Relaxed surfaces of Ti2RuOs (Fm-3m)

Miller indices refer to the conventional cell with roughly a = 6.2 Å. A slab's termination, or an adsorbate's site, needn't be the most stable one. Unless it was free, the lattice is the bulk crystal's, which may come from another functional.

A (110) slab (4 Os, 4 Ru and 8 Ti atoms), relaxed in RPBE:
16
Lattice="4.3935 0 0 0 6.2134 0 0 0 21.2903" pbc="T T F"
Ti 2.197 1.565 7.356
Ti 2.197 4.649 7.356
Ru 0 0 7.473
Os 0 3.107 7.482
Os 2.197 0 9.542
Ti 0 1.557 9.516
Ti 0 4.656 9.516
Ru 2.197 3.107 9.561
Ru 0 0 11.729
Os 0 3.107 11.748
Ti 2.197 1.549 11.774
Ti 2.197 4.664 11.774
Os 2.197 0 13.808
Ru 2.197 3.107 13.817
Ti 0 1.542 13.934
Ti 0 4.672 13.934

A (110) slab with CO added as an adsorbate (1 C, 1 O, 8 Os, 8 Ru and 16 Ti atoms), relaxed in RPBE with the first 16 atoms held:
34
Lattice="4.3935 6.2134 0 -4.3935 6.2134 0 0 0 21.2903" pbc="T T F"
Ti -2.197 4.649 6.106
Ti 2.197 4.649 6.106
Ti -2.197 7.778 6.106
Ti 2.197 7.778 6.106
Ru 0 0 6.223
Os 0 3.107 6.232
Ru 0 6.213 6.223
Os 0 9.32 6.232
Ti 0 1.557 8.266
Ru -2.197 3.107 8.311
Ru 2.197 3.107 8.311
Ti 0 4.656 8.266
Os -2.197 6.213 8.292
Os 2.197 6.213 8.292
Ti 0 7.771 8.266
Ti 0 10.869 8.266
Os 0 3.107 10.508
Ti -2.198 4.625 10.495
Ti 2.196 4.677 10.521
Ru -4.348 6.213 10.508
Ru -0.048 6.214 10.507
Ti -2.198 7.802 10.495
Ti 2.196 7.75 10.521
Os 0 9.32 10.508
Os 2.195 6.213 12.543
Ru 2.196 3.122 12.555
Ru 2.197 9.304 12.555
Ti -0.007 1.552 12.708
Ti 0.005 4.662 12.705
Os -2.197 6.213 12.709
Ti 0.005 7.765 12.705
Ti -0.007 10.875 12.708
C -2.219 6.209 14.608
O -2.234 6.207 15.783

A (110) slab with CO added as an adsorbate (1 C, 1 O, 8 Os, 8 Ru and 16 Ti atoms), relaxed in RPBE with the first 16 atoms held:
34
Lattice="4.3935 6.2134 0 -4.3935 6.2134 0 0 0 21.2903" pbc="T T F"
Ti -2.197 4.649 6.106
Ti 2.197 4.649 6.106
Ti -2.197 7.778 6.106
Ti 2.197 7.778 6.106
Ru 0 0 6.223
Os 0 3.107 6.232
Ru 0 6.213 6.223
Os 0 9.32 6.232
Ti 0 1.557 8.266
Ru -2.197 3.107 8.311
Ru 2.197 3.107 8.311
Ti 0 4.656 8.266
Os -2.197 6.213 8.292
Os 2.197 6.213 8.292
Ti 0 7.771 8.266
Ti 0 10.869 8.266
Ru 0 0 10.493
Os 0.035 3.107 10.518
Ti -2.197 4.653 10.525
Ti 2.197 4.692 10.496
Ru 0 6.214 10.493
Ti -2.197 7.735 10.496
Ti 2.196 7.774 10.525
Os -0.034 9.32 10.519
Ru -2.194 3.107 12.553
Os -2.196 6.192 12.55
Os 2.198 6.235 12.55
Ti 0.012 1.531 12.704
Ti 0.012 4.683 12.704
Ti -0.012 7.745 12.705
Ru -2.195 9.32 12.715
Ti -0.012 10.896 12.705
C 2.184 3.108 14.603
O 2.176 3.109 15.776
